Relaxed structures from a DFT study of CO adsorbed on Ru(0001) precovered with 11.8 O per nm²

They can include metastable forms and reference structures, such as a clean host or a free molecule. Learned potentials proposed many of the starting structures, and made any amorphous part.

A slab (CO13Ru64), relaxed in rev-vdW-DF2 with the first 32 atoms held:
78
Lattice="10.8425 0 0 -5.4212 9.3898 0 0 0 22.5" pbc="T T F"
Ru 0 1.565 6
Ru 2.711 1.565 6
Ru 5.421 1.565 6
Ru 8.132 1.565 6
Ru -1.355 3.912 6
Ru 1.355 3.912 6
Ru 4.066 3.912 6
Ru 6.777 3.912 6
Ru -2.711 6.26 6
Ru 0 6.26 6
Ru 2.711 6.26 6
Ru 5.421 6.26 6
Ru -4.066 8.607 6
Ru -1.355 8.607 6
Ru 1.355 8.607 6
Ru 4.066 8.607 6
Ru 1.355 0.783 8.138
Ru 4.066 0.783 8.138
Ru 6.777 0.783 8.138
Ru 9.487 0.783 8.138
Ru 0 3.13 8.138
Ru 2.711 3.13 8.138
Ru 5.421 3.13 8.138
Ru 8.132 3.13 8.138
Ru -1.355 5.477 8.138
Ru 1.355 5.477 8.138
Ru 4.066 5.477 8.138
Ru 6.777 5.477 8.138
Ru -2.711 7.825 8.138
Ru 0 7.825 8.138
Ru 2.711 7.825 8.138
Ru 5.421 7.825 8.138
Ru 2.715 1.57 10.25
Ru 8.123 1.554 10.249
Ru 6.794 3.924 10.244
Ru 5.407 6.266 10.249
Ru -1.332 8.606 10.249
Ru 5.426 1.542 10.278
Ru -0.01 1.555 10.272
Ru -1.365 3.913 10.277
Ru 1.36 3.933 10.251
Ru 4.043 3.935 10.277
Ru 2.706 6.25 10.269
Ru -2.717 6.257 10.278
Ru 0.011 6.276 10.265
Ru -4.092 8.605 10.273
Ru 1.333 8.613 10.266
Ru 4.079 8.613 10.299
Ru 4.087 0.817 12.407
Ru 6.748 0.807 12.404
Ru 0.002 3.119 12.408
Ru 2.75 3.132 12.406
Ru 5.391 3.116 12.396
Ru 8.111 3.229 12.411
Ru -1.46 5.417 12.422
Ru 4.076 5.442 12.404
Ru 6.847 5.415 12.417
Ru -2.718 7.835 12.408
Ru 1.347 0.778 12.522
Ru 9.48 0.82 12.49
Ru 1.345 5.457 12.466
Ru -0.024 7.834 12.47
Ru 2.703 7.827 12.493
Ru 5.448 7.8 12.491
O 8.054 1.672 13.639
O 1.366 3.883 13.641
O 5.473 6.141 13.647
O -0.102 6.203 13.639
O -1.378 8.631 13.648
O -0.039 1.64 13.708
O 2.803 1.619 13.676
O 2.741 6.194 13.674
O -4.022 8.538 13.708
O 4.071 8.611 13.682
O 1.315 8.668 13.684
O 8.115 4.687 13.82
C 5.393 3.123 14.316
O 5.391 3.131 15.463

A slab (CO13Ru64), relaxed in rev-vdW-DF2 with the first 32 atoms held:
78
Lattice="10.8425 0 0 -5.4212 9.3898 0 0 0 22.5" pbc="T T F"
Ru 0 1.565 6
Ru 2.711 1.565 6
Ru 5.421 1.565 6
Ru 8.132 1.565 6
Ru -1.355 3.912 6
Ru 1.355 3.912 6
Ru 4.066 3.912 6
Ru 6.777 3.912 6
Ru -2.711 6.26 6
Ru 0 6.26 6
Ru 2.711 6.26 6
Ru 5.421 6.26 6
Ru -4.066 8.607 6
Ru -1.355 8.607 6
Ru 1.355 8.607 6
Ru 4.066 8.607 6
Ru 1.355 0.783 8.138
Ru 4.066 0.783 8.138
Ru 6.777 0.783 8.138
Ru 9.487 0.783 8.138
Ru 0 3.13 8.138
Ru 2.711 3.13 8.138
Ru 5.421 3.13 8.138
Ru 8.132 3.13 8.138
Ru -1.355 5.477 8.138
Ru 1.355 5.477 8.138
Ru 4.066 5.477 8.138
Ru 6.777 5.477 8.138
Ru -2.711 7.825 8.138
Ru 0 7.825 8.138
Ru 2.711 7.825 8.138
Ru 5.421 7.825 8.138
Ru 0.006 6.271 10.231
Ru 5.408 6.272 10.232
Ru -4.082 8.615 10.249
Ru -1.348 8.614 10.25
Ru -0.002 1.565 10.267
Ru 2.703 1.569 10.287
Ru 5.415 1.561 10.267
Ru 8.126 1.563 10.251
Ru -1.355 3.906 10.267
Ru 1.354 3.912 10.269
Ru 4.058 3.915 10.267
Ru 6.773 3.906 10.269
Ru 2.706 6.242 10.272
Ru -2.718 6.261 10.319
Ru 1.331 8.618 10.272
Ru 4.081 8.616 10.271
Ru 6.789 0.742 12.414
Ru 9.471 0.743 12.412
Ru -1.379 5.489 12.422
Ru 1.371 5.505 12.412
Ru 4.046 5.508 12.413
Ru 6.798 5.491 12.426
Ru -2.713 7.792 12.404
Ru 0.016 7.814 12.394
Ru 2.708 7.827 12.402
Ru 5.399 7.815 12.396
Ru 1.328 0.765 12.482
Ru 4.087 0.764 12.478
Ru 0.001 3.125 12.511
Ru 5.42 3.124 12.508
Ru 2.708 3.163 12.483
Ru 8.132 3.156 12.483
O 0.025 6.293 13.648
O -0.06 1.489 13.697
O 5.477 1.489 13.693
O 8.131 1.475 13.663
O 2.71 1.56 13.671
O -1.376 3.974 13.694
O 1.379 3.989 13.689
O 4.042 3.989 13.685
O 6.795 3.972 13.693
O 5.393 6.294 13.65
O -4.09 8.531 13.654
O -1.334 8.532 13.655
C 2.699 7.81 14.321
O 2.688 7.807 15.468

A slab (CO13Ru64), relaxed in rev-vdW-DF2 with the first 32 atoms held:
78
Lattice="10.8425 0 0 -5.4212 9.3898 0 0 0 22.5" pbc="T T F"
Ru 0 1.565 6
Ru 2.711 1.565 6
Ru 5.421 1.565 6
Ru 8.132 1.565 6
Ru -1.355 3.912 6
Ru 1.355 3.912 6
Ru 4.066 3.912 6
Ru 6.777 3.912 6
Ru -2.711 6.26 6
Ru 0 6.26 6
Ru 2.711 6.26 6
Ru 5.421 6.26 6
Ru -4.066 8.607 6
Ru -1.355 8.607 6
Ru 1.355 8.607 6
Ru 4.066 8.607 6
Ru 1.355 0.783 8.138
Ru 4.066 0.783 8.138
Ru 6.777 0.783 8.138
Ru 9.487 0.783 8.138
Ru 0 3.13 8.138
Ru 2.711 3.13 8.138
Ru 5.421 3.13 8.138
Ru 8.132 3.13 8.138
Ru -1.355 5.477 8.138
Ru 1.355 5.477 8.138
Ru 4.066 5.477 8.138
Ru 6.777 5.477 8.138
Ru -2.711 7.825 8.138
Ru 0 7.825 8.138
Ru 2.711 7.825 8.138
Ru 5.421 7.825 8.138
Ru -0.008 1.588 10.246
Ru -1.339 3.903 10.244
Ru 1.331 3.907 10.246
Ru 2.702 1.57 10.307
Ru 5.414 1.579 10.255
Ru 8.125 1.568 10.306
Ru 4.082 3.905 10.251
Ru 6.753 3.908 10.253
Ru -2.719 6.282 10.253
Ru -0.006 6.264 10.306
Ru 2.705 6.278 10.252
Ru 5.414 6.264 10.324
Ru -4.052 8.597 10.251
Ru -1.372 8.606 10.255
Ru 1.366 8.601 10.253
Ru 4.047 8.603 10.252
Ru 1.376 0.789 12.417
Ru 4.044 0.794 12.425
Ru 6.796 0.791 12.424
Ru 9.462 0.791 12.418
Ru -0.005 3.132 12.449
Ru 2.715 3.108 12.417
Ru 8.131 3.106 12.417
Ru -1.336 5.489 12.418
Ru 1.335 5.495 12.419
Ru 0.002 7.803 12.424
Ru 5.418 3.123 12.469
Ru 4.064 5.473 12.505
Ru 6.779 5.475 12.502
Ru -2.706 7.831 12.469
Ru 2.7 7.83 12.469
Ru 5.424 7.828 12.505
O 0.001 1.56 13.643
O 1.36 3.914 13.644
O 5.422 1.544 13.654
O 4.029 3.844 13.693
O 6.814 3.845 13.685
O -1.36 3.914 13.652
O -2.635 6.261 13.685
O 2.637 6.26 13.688
O -1.337 8.616 13.654
O 1.339 8.616 13.662
O -4.026 8.672 13.693
O 4.028 8.67 13.687
C 5.421 6.26 13.954
O 5.424 6.258 15.13

A slab (CO13Ru64), relaxed in rev-vdW-DF2 with the first 32 atoms held:
78
Lattice="10.8425 0 0 -5.4212 9.3898 0 0 0 22.5" pbc="T T F"
Ru 0 1.565 6
Ru 2.711 1.565 6
Ru 5.421 1.565 6
Ru 8.132 1.565 6
Ru -1.355 3.912 6
Ru 1.355 3.912 6
Ru 4.066 3.912 6
Ru 6.777 3.912 6
Ru -2.711 6.26 6
Ru 0 6.26 6
Ru 2.711 6.26 6
Ru 5.421 6.26 6
Ru -4.066 8.607 6
Ru -1.355 8.607 6
Ru 1.355 8.607 6
Ru 4.066 8.607 6
Ru 1.355 0.783 8.138
Ru 4.066 0.783 8.138
Ru 6.777 0.783 8.138
Ru 9.487 0.783 8.138
Ru 0 3.13 8.138
Ru 2.711 3.13 8.138
Ru 5.421 3.13 8.138
Ru 8.132 3.13 8.138
Ru -1.355 5.477 8.138
Ru 1.355 5.477 8.138
Ru 4.066 5.477 8.138
Ru 6.777 5.477 8.138
Ru -2.711 7.825 8.138
Ru 0 7.825 8.138
Ru 2.711 7.825 8.138
Ru 5.421 7.825 8.138
Ru -0.008 1.57 10.244
Ru 5.422 1.571 10.246
Ru 1.353 3.913 10.25
Ru -2.715 6.256 10.246
Ru 4.064 8.609 10.25
Ru 8.128 1.547 10.272
Ru 2.706 1.568 10.291
Ru -1.342 3.924 10.272
Ru 4.062 3.914 10.25
Ru 6.754 3.925 10.272
Ru -0.004 6.268 10.253
Ru 2.703 6.264 10.313
Ru 5.417 6.262 10.251
Ru -4.071 8.61 10.29
Ru -1.354 8.607 10.29
Ru 1.347 8.606 10.253
Ru 6.795 0.82 12.403
Ru 9.467 0.823 12.401
Ru -0.046 3.127 12.401
Ru 5.464 3.13 12.403
Ru 8.13 3.13 12.401
Ru -1.379 5.441 12.403
Ru 6.797 5.44 12.403
Ru 1.356 5.481 12.41
Ru 4.058 5.482 12.409
Ru 2.708 7.822 12.41
Ru 1.34 0.791 12.507
Ru 4.078 0.789 12.507
Ru 2.708 3.158 12.474
Ru -2.71 7.811 12.506
Ru 0.022 7.812 12.478
Ru 5.395 7.813 12.474
O -0.103 1.624 13.693
O 2.71 1.596 13.696
O 5.52 1.623 13.69
O 1.303 3.952 13.655
O 4.115 3.952 13.652
O -2.712 6.144 13.689
O 0.009 6.196 13.659
O 5.411 6.197 13.653
O -4.093 8.592 13.696
O -1.332 8.593 13.699
O 1.414 8.632 13.658
O 4.006 8.633 13.655
C 8.117 3.114 14.322
O 8.102 3.103 15.469
